Relaxed point defects in MgZnSiO4 (Imma)

Each is one defect in a periodic cell, named by the atoms that it adds and removes. Nearby atoms may have rearranged, and its site needn't be the most stable one. Unless it was free, the lattice is the bulk crystal's, which may come from another functional.

O in place of one Si atom (Mg16O65Si15Zn16, charge -4), loosely relaxed in r2SCAN:
112
Lattice="-5.6906 0 -8.3388 -5.6906 0 8.3388 0 11.5079 0" pbc="T T T"
Mg -5.696 0.008 -8.263
Mg -5.691 5.749 -8.301
Mg -5.692 8.637 -8.013
O -5.687 2.914 -6.602
O -5.691 11.466 -6.266
Zn -7.095 4.292 -6.191
Zn -4.286 4.292 -6.19
O -5.691 5.796 -6.21
O -5.692 8.432 -6.131
Si -5.692 7.154 -5.215
Si -5.693 11.056 -4.647
O -7.457 1.37 -4.319
O -3.922 1.378 -4.326
O -7.058 7.15 -4.27
O -4.325 7.15 -4.271
Mg -8.517 5.752 -4.18
Mg -2.865 5.754 -4.181
O -7.055 10.222 -4.221
O -4.326 10.224 -4.223
O -5.638 1.173 -4.126
O -7.061 4.352 -4.078
O -4.32 4.352 -4.078
Mg -8.514 2.885 -3.921
Mg -2.862 2.897 -3.916
Si -5.691 4.313 -3.131
O -8.529 8.63 -2.405
O -2.855 8.631 -2.406
O -5.688 3.081 -2.173
O -5.692 5.689 -2.16
O -8.541 5.602 -2.061
O -2.842 5.602 -2.061
Zn -9.95 7.212 -2.083
Zn -7.103 7.171 -2.14
Zn -4.281 7.171 -2.139
Zn -1.434 7.212 -2.083
Zn -7.085 10.023 -2.066
Zn -4.301 10.022 -2.066
O -8.617 0.137 -2.032
O -2.77 0.14 -2.034
Zn -9.943 10.051 -2.027
Zn -1.443 10.051 -2.026
O -5.694 11.251 -1.877
O -8.554 2.875 -1.802
O -2.829 2.876 -1.801
O -5.692 8.461 -1.739
Si -8.527 1.381 -0.99
Si -2.856 1.382 -0.987
Si -8.533 4.356 -0.987
Si -2.85 4.357 -0.986
Mg -5.691 2.815 -0.32
O -9.899 1.43 -0.082
O -7.191 1.384 -0.06
O -4.193 1.385 -0.06
O -1.483 1.431 -0.082
O -9.91 4.347 -0.113
O -1.472 4.348 -0.113
O -7.185 4.366 -0.075
O -4.198 4.367 -0.075
Mg -5.692 5.742 -0.088
Mg -5.692 11.44 0.006
O -9.886 7.143 0.053
O -7.175 7.137 0.128
O -4.209 7.138 0.128
O -1.498 7.143 0.053
O -9.903 10.088 0.094
O -1.483 10.086 0.092
Mg -5.692 8.59 0.246
O -7.178 9.993 0.16
O -4.208 9.992 0.159
Si -8.549 7.136 0.994
Si -2.835 7.137 0.994
Si -8.547 10.086 1.01
Si -2.839 10.085 1.009
O -5.69 2.864 1.742
O -8.566 8.602 1.837
O -2.818 8.602 1.836
Zn -7.089 4.337 2.039
Zn -4.293 4.338 2.041
O -8.479 11.329 2.043
O -2.906 11.327 2.042
Zn -9.924 1.503 2.084
Zn -7.133 1.464 2.079
Zn -4.236 1.465 2.076
Zn -1.444 1.511 2.112
O -8.548 5.91 2.07
O -5.692 5.894 2.137
O -2.834 5.911 2.07
O -5.692 11.342 2.14
O -8.464 2.993 2.326
O -2.916 2.998 2.322
O -5.691 8.607 2.361
Si -5.691 7.143 3.207
Si -5.691 10.091 3.188
Mg -8.687 8.676 3.893
Mg -2.697 8.677 3.893
O -7.065 7.168 4.091
O -4.318 7.167 4.092
O -7.046 10.043 4.095
O -4.336 10.043 4.096
O -7.019 1.437 4.246
O -4.377 1.435 4.242
Mg -8.419 11.476 4.202
Mg -2.962 11.483 4.2
O -7.054 4.354 4.284
O -4.327 4.351 4.285
Si -5.695 1.4 5.17
Si -5.69 4.371 5.172
O -5.693 2.888 6.007
O -5.694 0.153 6.238
O -5.691 5.625 6.231
O -5.692 8.632 6.589
Mg -5.694 2.882 8.091

O in place of one Si atom (Mg16O65Si15Zn16, charge -1, atomic moments summing to 0.9 μB), loosely relaxed in r2SCAN:
112
Lattice="-5.6906 0 -8.3388 -5.6906 0 8.3388 0 11.5079 0" pbc="T T T"
Mg -5.691 5.753 -8.322
Mg -5.691 8.639 -8.07
O -5.691 2.904 -6.625
O -5.691 11.343 -6.296
Zn -7.086 4.306 -6.199
Zn -4.296 4.306 -6.199
O -5.691 5.935 -6.226
O -5.691 8.655 -5.984
Si -5.691 10.165 -5.151
Si -5.691 7.177 -5.149
O -6.914 1.473 -4.296
O -4.467 1.472 -4.296
O -7.065 7.202 -4.266
O -4.317 7.202 -4.266
O -7.076 10.099 -4.288
O -4.306 10.099 -4.288
Mg -8.504 0.01 -4.188
Mg -2.878 0.01 -4.188
Mg -8.525 5.774 -4.169
Mg -2.858 5.774 -4.169
O -7.048 4.403 -4.084
O -4.334 4.403 -4.084
Mg -8.454 2.928 -3.865
Mg -2.928 2.928 -3.865
O -5.691 0.846 -3.796
Si -5.691 4.368 -3.117
O -8.538 8.635 -2.383
O -2.844 8.635 -2.383
O -5.691 3.099 -2.194
O -8.519 0.179 -2.101
O -2.863 0.179 -2.101
O -5.691 5.733 -2.128
Zn -9.964 7.209 -2.072
Zn -7.114 7.183 -2.081
Zn -4.268 7.183 -2.082
Zn -1.418 7.209 -2.072
Zn -7.127 9.985 -2.051
Zn -4.255 9.984 -2.051
Zn -9.951 10.072 -2.092
Zn -1.431 10.072 -2.092
O -8.539 5.617 -2.042
O -2.843 5.617 -2.042
O -5.691 11.216 -1.869
O -8.536 2.895 -1.801
O -2.846 2.894 -1.801
O -5.691 8.55 -1.733
Si -8.507 1.397 -1.006
Si -2.875 1.396 -1.006
Si -8.529 4.374 -0.964
Si -2.852 4.374 -0.964
Mg -5.691 2.864 -0.312
O -9.899 1.411 -0.126
O -7.178 1.396 -0.065
O -4.204 1.396 -0.065
O -1.482 1.411 -0.126
O -9.907 4.349 -0.088
O -1.475 4.349 -0.088
O -7.192 4.366 -0.035
O -4.19 4.366 -0.035
Mg -5.691 5.749 -0.01
O -9.906 7.172 0.088
O -7.177 7.162 0.124
O -4.206 7.162 0.124
O -1.476 7.171 0.088
O -9.893 10.092 0.072
O -1.489 10.092 0.072
Mg -5.691 11.479 0.071
O -7.167 10.046 0.154
O -4.215 10.046 0.154
Mg -5.691 8.608 0.287
Si -8.547 7.139 1
Si -2.835 7.139 1
Si -8.546 10.103 1.001
Si -2.836 10.103 1.001
O -5.691 2.879 1.772
O -8.569 8.62 1.836
O -2.813 8.62 1.836
Zn -9.958 1.458 1.973
Zn -1.424 1.458 1.973
Zn -7.119 1.466 2.089
Zn -4.263 1.465 2.089
Zn -7.123 4.298 2.088
Zn -4.259 4.298 2.088
O -8.551 5.895 2.069
O -5.691 5.903 2.144
O -2.83 5.895 2.069
O -8.542 11.363 2.05
O -2.841 11.363 2.05
O -5.691 11.379 2.157
O -8.554 2.865 2.432
O -2.828 2.865 2.432
O -5.691 8.636 2.383
Si -5.691 7.149 3.206
Si -5.691 10.122 3.207
Mg -8.551 8.644 3.915
Mg -2.831 8.644 3.915
O -7.062 7.181 4.098
O -4.32 7.181 4.098
O -7.065 10.103 4.091
O -4.317 10.103 4.091
O -7.077 1.435 4.263
O -4.305 1.435 4.263
O -7.066 4.352 4.261
O -4.316 4.352 4.261
Si -5.691 1.403 5.138
Si -5.691 4.374 5.144
O -5.691 2.886 5.971
O -5.691 0.147 6.202
O -5.691 5.614 6.222
O -5.691 8.643 6.562
Mg -5.691 2.898 8.048
Mg -5.691 11.5 8.309

O in place of one Si atom (Mg16O65Si15Zn16, charge -3, atomic moments summing to 0.9 μB), loosely relaxed in r2SCAN:
112
Lattice="-5.6906 0 -8.3388 -5.6906 0 8.3388 0 11.5079 0" pbc="T T T"
Mg -5.703 0.006 -8.291
Mg -5.695 5.755 -8.305
Mg -5.689 8.638 -8.007
O -5.683 2.927 -6.617
Zn -7.1 4.312 -6.194
Zn -4.301 4.314 -6.189
O -5.694 5.841 -6.215
O -5.657 11.499 -6.23
O -5.691 8.503 -6.09
Si -5.692 7.185 -5.205
Si -5.652 10.856 -4.72
O -7.354 1.436 -4.376
O -4.13 1.382 -4.355
O -7.06 7.17 -4.265
O -4.321 7.154 -4.267
O -4.259 10.14 -4.256
Mg -8.524 5.764 -4.179
Mg -2.865 5.756 -4.174
O -7.048 10.191 -4.223
O -7.063 4.375 -4.087
O -4.326 4.352 -4.085
Mg -8.503 2.9 -3.93
Mg -2.891 2.906 -3.887
O -5.364 0.856 -3.782
Si -5.7 4.321 -3.135
O -8.535 8.633 -2.396
O -2.843 8.627 -2.39
O -5.683 3.061 -2.207
O -8.597 0.149 -2.063
O -2.812 0.168 -2.069
O -8.546 5.61 -2.056
O -2.847 5.603 -2.061
O -5.697 5.678 -2.147
Zn -9.954 7.216 -2.075
Zn -7.104 7.16 -2.142
Zn -4.283 7.157 -2.137
Zn -1.428 7.213 -2.068
Zn -9.953 10.065 -2.063
Zn -7.113 9.984 -2.027
Zn -4.286 9.976 -2.035
Zn -1.441 10.059 -2.042
O -5.701 11.2 -1.866
O -8.552 2.884 -1.816
O -2.842 2.88 -1.803
O -5.694 8.456 -1.733
Si -8.52 1.389 -1.015
Si -2.868 1.387 -0.988
Si -8.539 4.361 -0.988
Si -2.86 4.364 -0.98
Mg -5.696 2.833 -0.332
O -9.907 1.43 -0.12
O -7.193 1.388 -0.071
O -4.206 1.387 -0.064
O -1.491 1.427 -0.085
O -9.915 4.347 -0.112
O -7.196 4.358 -0.066
O -4.21 4.366 -0.075
O -1.481 4.353 -0.111
Mg -5.7 5.746 -0.07
Mg -5.69 11.448 0.022
O -9.892 7.15 0.068
O -7.177 7.14 0.131
O -4.208 7.141 0.127
O -1.493 7.155 0.063
O -9.903 10.105 0.098
O -1.481 10.101 0.092
O -7.178 10.01 0.168
O -4.207 10.006 0.155
Mg -5.693 8.588 0.258
Si -8.548 7.133 0.998
Si -2.836 7.143 0.996
Si -8.55 10.091 1.018
Si -2.837 10.093 1.012
O -5.706 2.871 1.744
O -8.56 8.604 1.839
O -2.819 8.611 1.837
Zn -9.906 1.518 1.949
O -2.889 11.34 2.042
O -8.498 11.353 2.05
Zn -7.107 1.458 2.075
Zn -4.239 1.478 2.076
Zn -1.449 1.533 2.069
Zn -7.116 4.309 2.055
Zn -4.301 4.352 2.051
O -8.549 5.891 2.068
O -5.697 5.897 2.138
O -2.836 5.916 2.072
O -5.691 11.357 2.139
O -2.922 3.002 2.317
O -8.508 2.923 2.384
O -5.684 8.619 2.367
Si -5.689 7.147 3.205
Si -5.675 10.104 3.19
Mg -8.614 8.635 3.904
Mg -2.734 8.671 3.901
O -7.064 7.172 4.089
O -4.32 7.179 4.094
O -7.033 10.062 4.096
O -4.314 10.075 4.088
Mg -2.898 0.02 4.183
O -4.385 1.44 4.237
Mg -8.438 11.477 4.172
O -7.072 1.443 4.26
O -7.065 4.351 4.271
O -4.333 4.358 4.279
Si -5.714 1.407 5.158
Si -5.699 4.378 5.16
O -5.71 2.892 5.992
O -5.711 0.159 6.227
O -5.701 5.628 6.226
O -5.688 8.643 6.589
Mg -5.707 2.899 8.066

Mg in place of one O atom (Mg17O63Si16Zn16, charge +2), loosely relaxed in r2SCAN:
112
Lattice="-5.6906 0 -8.3388 -5.6906 0 8.3388 0 11.5079 0" pbc="T T T"
Mg -5.688 8.631 -8.098
O -5.687 5.89 -6.261
O -5.688 11.377 -6.259
O -5.688 8.633 -5.989
Si -5.688 7.139 -5.168
Si -5.688 10.124 -5.166
Mg -5.66 2.878 -4.961
O -7.052 7.142 -4.271
O -4.326 7.142 -4.27
O -7.052 10.12 -4.271
O -4.325 10.12 -4.269
Mg -8.51 0.003 -4.188
Mg -2.868 0.002 -4.182
Mg -2.872 5.75 -4.184
Mg -8.509 5.751 -4.19
O -6.984 1.492 -4.01
O -4.393 1.491 -3.999
O -6.982 4.262 -4.008
O -4.393 4.261 -3.996
Mg -8.565 2.877 -3.906
Mg -2.811 2.877 -3.897
Si -5.693 1.353 -2.996
Si -5.692 4.4 -2.993
O -8.533 8.631 -2.417
O -2.845 8.631 -2.416
O -5.696 2.876 -2.206
O -8.517 0.157 -2.085
O -2.864 0.156 -2.08
O -8.516 5.597 -2.086
O -2.864 5.599 -2.081
Zn -7.123 7.233 -2.073
Zn -4.255 7.232 -2.07
Zn -7.123 10.029 -2.072
Zn -4.255 10.03 -2.069
O -5.693 0.09 -2.013
O -5.693 5.665 -2.012
O -8.526 2.876 -1.833
O -2.856 2.877 -1.829
O -5.688 8.631 -1.785
Si -8.522 1.391 -1.015
Si -2.862 1.391 -1.011
Si -8.522 4.363 -1.017
Si -2.862 4.363 -1.013
O -9.936 1.433 -0.162
O -1.449 1.433 -0.159
Mg -5.693 2.877 -0.176
O -9.936 4.322 -0.166
O -1.448 4.322 -0.162
O -7.191 1.416 -0.068
O -4.196 1.417 -0.07
O -7.191 4.337 -0.07
O -4.196 4.336 -0.07
Mg -5.69 5.777 0.047
Mg -5.691 11.484 0.048
O -9.898 7.158 0.056
O -7.166 7.175 0.087
O -4.212 7.174 0.089
O -1.48 7.161 0.056
O -9.898 10.104 0.058
O -7.166 10.084 0.086
O -4.212 10.087 0.089
O -1.479 10.101 0.058
Mg -5.688 8.63 0.253
Si -8.538 7.155 0.96
Si -2.839 7.155 0.962
Si -8.537 10.102 0.961
Si -2.839 10.106 0.963
Zn -9.882 1.347 1.84
Zn -1.491 1.378 1.85
O -5.697 2.878 1.823
Zn -9.885 4.394 1.833
Zn -1.486 4.373 1.845
O -8.554 8.629 1.799
O -2.824 8.63 1.8
O -8.541 5.892 2.028
O -2.831 5.889 2.027
O -8.538 11.363 2.031
O -2.832 11.37 2.029
Zn -7.108 1.447 2.097
Zn -4.275 1.445 2.096
Zn -7.107 4.309 2.098
Zn -4.273 4.308 2.095
O -5.689 5.89 2.116
O -5.689 11.371 2.116
O -5.69 8.631 2.348
O -8.648 2.874 2.383
O -2.762 2.877 2.378
Si -5.689 7.149 3.178
Si -5.689 10.113 3.178
Mg -8.547 8.631 3.892
Mg -2.831 8.631 3.891
O -7.066 7.162 4.06
O -4.312 7.163 4.06
O -7.065 10.099 4.062
O -4.312 10.099 4.06
O -7.073 1.415 4.212
O -4.309 1.414 4.213
O -7.073 4.339 4.212
O -4.309 4.34 4.213
Si -5.69 1.38 5.093
Si -5.69 4.375 5.093
O -5.692 2.877 5.899
O -5.691 0.145 6.168
O -5.691 5.611 6.167
Zn -7.111 7.22 6.201
Zn -4.267 7.218 6.201
Zn -7.111 10.042 6.202
Zn -4.267 10.043 6.201
O -5.688 8.631 6.543
Mg -5.694 2.877 7.91
Mg -5.694 5.791 8.243
Mg -5.694 11.472 8.243

Mg in place of one O atom (Mg17O63Si16Zn16, charge +4), loosely relaxed in r2SCAN:
112
Lattice="-5.6906 0 -8.3388 -5.6906 0 8.3388 0 11.5079 0" pbc="T T T"
Mg -5.69 8.631 -8.065
O -5.691 5.859 -6.213
O -5.691 11.402 -6.214
O -5.69 8.631 -5.965
Si -5.69 7.148 -5.124
Si -5.69 10.114 -5.124
Mg -5.689 2.877 -4.937
O -7.058 7.143 -4.249
O -4.323 7.143 -4.249
O -7.058 10.118 -4.249
O -4.323 10.118 -4.249
Mg -8.5 5.755 -4.122
Mg -2.881 5.755 -4.122
Mg -8.5 11.506 -4.122
Mg -2.881 11.506 -4.122
O -6.979 1.453 -3.903
O -4.402 1.453 -3.902
Mg -8.456 2.877 -3.888
Mg -2.926 2.877 -3.887
O -6.979 4.301 -3.903
O -4.402 4.301 -3.902
Si -5.691 1.347 -2.911
Si -5.691 4.407 -2.911
O -8.531 8.631 -2.395
O -2.85 8.631 -2.395
O -5.691 2.877 -2.124
O -8.543 0.158 -2.037
O -2.837 0.158 -2.036
O -8.544 5.596 -2.037
O -2.837 5.596 -2.036
Zn -7.12 7.238 -2.045
Zn -4.262 7.238 -2.046
Zn -7.119 10.024 -2.046
Zn -4.261 10.024 -2.046
O -5.691 0.081 -1.931
O -5.691 5.674 -1.931
O -8.542 2.877 -1.793
O -2.839 2.877 -1.793
O -5.69 8.631 -1.776
Si -8.545 1.394 -0.979
Si -2.835 1.394 -0.978
Si -8.545 4.36 -0.979
Si -2.835 4.36 -0.978
O -9.98 1.444 -0.144
O -1.401 1.444 -0.143
Mg -5.69 2.877 -0.134
O -9.98 4.31 -0.144
O -1.401 4.31 -0.143
O -7.23 1.425 0.014
O -4.15 1.425 0.014
O -7.23 4.328 0.014
O -4.15 4.328 0.014
Mg -5.69 5.807 0.061
O -9.904 7.14 0.088
O -1.477 7.14 0.088
O -7.163 7.186 0.093
O -4.217 7.186 0.093
O -9.904 10.121 0.089
O -7.163 10.076 0.094
O -4.218 10.076 0.094
O -1.477 10.121 0.088
Mg -5.69 11.454 0.061
Mg -5.69 8.631 0.262
Si -8.526 7.183 0.965
Si -2.854 7.183 0.965
Si -8.526 10.078 0.965
Si -2.854 10.079 0.965
Zn -9.849 1.131 1.816
Zn -1.532 1.132 1.817
Zn -9.849 4.623 1.815
Zn -1.532 4.622 1.817
O -8.556 8.631 1.817
O -2.825 8.631 1.817
O -5.691 2.877 1.864
Zn -7.063 1.349 2.092
Zn -4.317 1.35 2.092
Zn -7.063 4.405 2.092
Zn -4.317 4.404 2.092
O -8.486 5.947 2.07
O -5.69 5.926 2.125
O -2.895 5.947 2.069
O -8.486 11.314 2.07
O -5.69 11.336 2.125
O -2.894 11.314 2.07
O -9.424 2.877 2.429
O -1.964 2.877 2.429
O -5.69 8.631 2.37
Si -5.69 7.169 3.211
Si -5.69 10.093 3.211
Mg -8.55 8.631 3.91
Mg -2.83 8.631 3.91
O -7.104 1.453 4.121
O -4.277 1.453 4.121
O -7.104 4.3 4.121
O -4.277 4.301 4.121
O -7.065 7.16 4.092
O -4.315 7.16 4.092
O -7.065 10.102 4.092
O -4.315 10.102 4.092
Si -5.691 1.391 4.994
Si -5.691 4.363 4.994
O -5.691 2.877 5.793
O -5.69 0.183 6.087
O -5.691 5.571 6.087
Zn -7.118 7.234 6.202
Zn -4.264 7.234 6.201
Zn -7.117 10.028 6.201
Zn -4.263 10.028 6.201
O -5.69 8.631 6.579
Mg -5.69 2.877 7.755
Mg -5.691 5.797 8.133
Mg -5.691 11.465 8.133

Mg in place of one O atom (Mg17O63Si16Zn16, charge -2), loosely relaxed in r2SCAN:
112
Lattice="-5.6906 0 -8.3388 -5.6906 0 8.3388 0 11.5079 0" pbc="T T T"
Mg -5.694 8.614 -8.095
O -5.654 2.939 -6.532
Zn -4.299 4.362 -6.252
O -5.715 5.907 -6.249
O -5.653 11.341 -6.218
Zn -6.899 1.451 -6.025
O -5.723 8.617 -6.002
Si -5.71 7.141 -5.172
Si -5.701 10.095 -5.159
O -7.07 7.165 -4.27
O -4.347 7.157 -4.29
O -4.332 10.035 -4.299
O -7.071 10.105 -4.268
O -4.344 1.402 -4.09
O -7.083 4.331 -4.063
O -4.357 4.374 -4.103
Mg -2.866 5.758 -4.112
O -7.067 1.41 -4.015
Mg -2.847 2.886 -4.001
Mg -8.643 2.851 -3.924
Si -5.707 4.365 -3.186
Si -5.666 1.395 -3.131
O -2.864 8.532 -2.407
O -8.523 8.636 -2.404
O -5.692 2.895 -2.341
O -2.807 11.325 -2.296
O -8.514 0.147 -2.086
O -5.68 0.166 -2.055
O -2.789 3.135 -2.061
O -8.565 5.637 -2.094
O -5.699 5.626 -2.126
Zn -7.117 7.217 -2.085
Zn -4.293 7.214 -2.073
Zn -9.94 10.026 -2.087
Zn -4.249 10.038 -2.073
Zn -7.098 10.106 -2.091
O -2.865 5.728 -2.036
O -8.558 2.896 -1.852
O -5.698 8.645 -1.782
Si -2.372 1.322 -1.495
Si -2.836 4.4 -1.061
Si -8.559 1.402 -1.045
Si -8.563 4.382 -1.032
Mg -5.737 2.904 -0.232
O -7.193 4.388 -0.177
O -9.897 1.417 -0.116
O -7.2 1.443 -0.136
O -4.189 4.31 -0.122
O -9.912 4.371 -0.114
O -1.493 4.369 -0.104
Mg -5.682 5.739 0.004
O -7.182 10.095 0.039
Mg -11.366 11.472 0
Mg -5.642 0.046 0.107
O -1.315 1.427 0.083
O -9.905 7.169 0.09
O -7.171 7.175 0.076
O -4.227 7.169 0.094
O -1.482 7.164 0.108
O -1.451 10.037 0.086
O -9.903 10.056 0.088
O -4.199 10.088 0.098
Mg -5.689 8.652 0.262
Mg -3.227 1.62 0.784
Si -2.857 7.141 0.982
Si -8.537 7.171 0.967
Si -8.528 10.121 0.957
Si -2.816 10.104 0.97
O -5.88 3.166 1.769
O -8.523 8.642 1.802
O -2.849 8.618 1.815
Zn -7.223 1.564 1.928
Zn -9.945 1.467 2.032
O -2.751 11.349 2.017
O -8.57 11.377 2.003
Zn -4.29 4.261 2.088
Zn -1.436 4.322 2.057
Zn -7.209 4.461 2.091
O -8.564 5.946 2.057
O -5.672 5.913 2.083
O -2.86 5.897 2.052
O -5.859 11.113 2.087
O -8.617 2.933 2.34
O -5.682 8.537 2.337
O -2.773 2.871 2.35
Zn -4.904 1.437 2.523
Si -5.684 7.099 3.184
Si -5.725 9.989 3.195
Mg -8.558 8.586 3.917
Mg -2.845 8.632 3.901
O -7.083 1.396 4.039
O -4.328 10.031 4.039
Mg -2.965 0.023 4.142
Mg -2.849 5.744 4.148
O -7.058 7.132 4.059
O -4.317 7.153 4.079
O -7.08 9.955 4.079
Mg -8.52 11.442 4.061
O -7.063 4.386 4.239
O -4.334 4.363 4.224
O -4.515 1.413 4.45
Si -5.701 4.379 5.144
Si -6.068 1.369 5.423
O -5.651 2.996 6.036
O -5.695 5.651 6.195
Zn -7.114 7.192 6.247
Zn -4.264 7.199 6.223
Zn -7.084 9.949 6.206
O -5.62 11.443 6.269
O -5.675 8.556 6.564
Mg -5.684 2.897 8.094
Mg -5.706 5.762 8.299

Mg in place of one O atom (Mg17O63Si16Zn16, charge -4), loosely relaxed in r2SCAN:
112
Lattice="-5.6906 0 -8.3388 -5.6906 0 8.3388 0 11.5079 0" pbc="T T T"
Mg -5.711 8.609 -8.051
O -5.726 2.895 -6.582
O -5.697 5.957 -6.255
Zn -7.16 1.52 -6.173
Zn -7.111 4.343 -6.209
Zn -4.319 4.3 -6.211
O -5.703 11.388 -6.205
Zn -4.334 1.45 -6.112
O -5.716 8.665 -5.981
Si -5.706 7.181 -5.17
Si -5.681 10.152 -5.132
O -7.078 7.234 -4.291
O -4.319 7.199 -4.323
O -7.059 10.113 -4.252
O -4.31 10.058 -4.271
O -7.405 1.521 -4.245
O -7.07 4.466 -4.157
Mg -2.881 5.765 -4.199
O -4.149 1.354 -4.07
O -4.362 4.381 -4.09
Mg -2.856 2.92 -3.906
Si -5.755 4.351 -3.05
Si -4.86 1.315 -2.529
O -2.803 8.534 -2.465
Mg -7.177 1.8 -2.363
O -8.536 8.682 -2.392
O -5.704 5.849 -2.177
Zn -4.271 7.203 -2.161
O -8.483 0.166 -2.069
O -8.567 3.121 -2.066
O -8.575 5.746 -2.062
O -2.826 5.677 -2.055
Zn -9.945 7.22 -2.07
Zn -7.125 7.25 -2.082
Zn -7.023 10.021 -2.096
Zn -4.132 9.903 -1.99
Zn -9.936 10.062 -2.016
O -5.498 11.28 -1.993
O -2.635 11.375 -2.02
O -2.693 3.031 -1.846
O -5.661 8.573 -1.761
Si -3.01 1.356 -1.138
Si -8.56 4.391 -1.077
Si -2.81 4.419 -0.991
Si -8.61 0.692 -0.448
Mg -5.641 2.907 -0.335
O -1.578 1.421 -0.189
O -7.143 1.48 -0.247
O -10.018 1.45 -0.059
O -9.907 4.365 -0.119
O -7.2 4.395 -0.134
O -4.209 4.392 -0.129
Mg -5.712 5.781 -0.108
Mg -0.123 0.023 0.021
O -1.472 4.428 -0.045
Mg -11.355 5.761 0.009
O -4.201 1.382 0.105
O -9.915 7.182 0.08
O -7.178 7.18 0.093
O -4.2 7.176 0.105
O -1.48 7.185 0.1
O -10.047 10.003 0.105
O -7.036 9.984 0.144
O -1.463 10.037 0.145
Mg -5.635 11.452 0.057
O -4.181 10.023 0.152
Mg -5.67 8.59 0.259
Si -8.53 10.374 0.832
Si -8.545 7.235 0.983
Si -2.844 7.16 0.995
Si -2.821 10.105 1.023
O -5.773 2.924 1.735
O -8.554 8.709 1.764
O -2.831 8.62 1.854
Zn -7.202 4.339 1.958
Zn -4.334 4.379 2.011
O -8.547 5.959 2.039
Zn -4.262 1.515 2.074
O -5.697 5.931 2.069
O -2.865 5.942 2.068
O -2.849 11.333 2.073
O -5.695 11.369 2.138
Zn -7.114 1.47 2.171
O -8.492 11.372 2.222
O -2.943 3.032 2.265
O -5.66 8.629 2.345
O -8.554 2.899 2.381
Si -5.684 7.149 3.162
Si -5.676 10.108 3.172
Mg -8.541 8.645 3.812
Mg -2.836 8.669 3.919
O -7.053 7.163 4.037
Mg -2.891 0.024 4.134
O -4.329 7.203 4.073
O -7.011 10.036 4.088
O -4.318 10.09 4.076
O -4.403 1.45 4.174
O -7.086 4.369 4.233
O -4.397 4.439 4.195
Mg -2.845 5.804 4.165
Mg -8.465 11.446 4.228
O -7.063 1.425 4.306
Mg -2.986 3.001 4.264
Si -5.727 4.384 5.129
Si -5.681 1.411 5.167
O -5.676 2.909 5.955
O -5.594 0.158 6.211
O -5.712 5.611 6.216
Zn -7.104 7.159 6.234
Zn -7.022 9.965 6.225
O -5.686 8.577 6.549
Mg -5.745 2.876 8.064

Mg in place of one O atom (Mg17O63Si16Zn16, charge +3, atomic moments summing to 0.5 μB), loosely relaxed in r2SCAN:
112
Lattice="-5.6906 0 -8.3388 -5.6906 0 8.3388 0 11.5079 0" pbc="T T T"
Mg -5.689 8.631 -8.096
O -5.689 5.843 -6.248
O -5.689 11.417 -6.248
O -5.689 8.63 -5.992
Si -5.689 7.135 -5.163
Si -5.689 10.126 -5.163
Mg -5.669 2.877 -4.962
O -7.055 7.134 -4.279
O -4.324 7.134 -4.278
O -7.055 10.127 -4.278
O -4.324 10.127 -4.278
Mg -8.525 5.76 -4.168
Mg -2.855 5.759 -4.164
Mg -8.525 11.502 -4.168
Mg -2.855 11.502 -4.165
O -6.976 1.489 -4.028
O -4.4 1.487 -4.019
O -6.976 4.264 -4.028
O -4.4 4.266 -4.019
Mg -8.551 2.877 -3.902
Mg -2.826 2.877 -3.896
Si -5.692 1.351 -3.001
Si -5.691 4.403 -3
O -8.532 8.631 -2.418
O -2.846 8.631 -2.417
O -5.694 2.877 -2.214
O -8.527 0.167 -2.074
O -2.852 0.166 -2.071
O -8.527 5.587 -2.074
O -2.852 5.588 -2.07
Zn -7.123 7.235 -2.072
Zn -4.256 7.234 -2.07
Zn -7.123 10.026 -2.072
Zn -4.256 10.027 -2.07
O -5.692 0.095 -2.013
O -5.692 5.659 -2.013
O -8.538 2.877 -1.82
O -2.842 2.877 -1.817
O -5.689 8.631 -1.797
Si -8.531 1.394 -0.999
Si -2.851 1.394 -0.996
Si -8.531 4.36 -0.999
Si -2.85 4.36 -0.996
Mg -5.692 2.877 -0.179
O -9.948 1.443 -0.135
O -1.434 1.443 -0.131
O -9.948 4.31 -0.135
O -1.434 4.31 -0.13
O -7.2 1.419 -0.049
O -4.184 1.42 -0.05
O -7.2 4.334 -0.049
O -4.184 4.334 -0.05
Mg -5.69 5.78 0.045
Mg -5.69 11.481 0.045
O -9.899 7.149 0.068
O -7.162 7.178 0.071
O -4.216 7.177 0.072
O -1.48 7.15 0.068
O -9.899 10.113 0.068
O -7.162 10.083 0.071
O -4.217 10.084 0.072
O -1.48 10.111 0.068
Mg -5.689 8.631 0.246
Si -8.525 7.168 0.953
Si -2.853 7.167 0.954
Si -8.525 10.093 0.953
Si -2.853 10.094 0.954
O -5.694 2.877 1.826
O -8.546 8.63 1.795
O -2.833 8.631 1.796
Zn -9.828 1.26 1.853
Zn -1.55 1.271 1.863
Zn -9.826 4.492 1.852
Zn -1.55 4.482 1.863
O -8.506 5.925 2.042
O -2.869 5.922 2.041
O -8.506 11.337 2.042
O -2.87 11.339 2.041
Zn -7.097 1.438 2.094
Zn -4.284 1.439 2.093
Zn -7.095 4.318 2.095
Zn -4.283 4.314 2.093
O -5.688 5.896 2.115
O -5.69 11.366 2.116
O -5.69 8.631 2.349
O -8.763 2.876 2.371
O -2.64 2.877 2.367
Si -5.689 7.153 3.182
Si -5.689 10.109 3.182
Mg -8.542 8.63 3.889
Mg -2.836 8.631 3.888
O -7.061 7.164 4.073
O -4.317 7.164 4.072
O -7.061 10.097 4.073
O -4.318 10.097 4.072
O -7.078 1.424 4.182
O -4.303 1.424 4.183
O -7.078 4.329 4.182
O -4.303 4.33 4.183
Si -5.69 1.379 5.062
Si -5.69 4.374 5.062
O -5.691 2.877 5.863
O -5.69 0.162 6.153
O -5.69 5.592 6.153
Zn -7.109 7.225 6.201
Zn -4.269 7.224 6.201
Zn -7.109 10.036 6.201
Zn -4.269 10.037 6.2
O -5.689 8.631 6.554
Mg -5.692 2.876 7.844
Mg -5.692 5.788 8.219
Mg -5.692 11.473 8.218
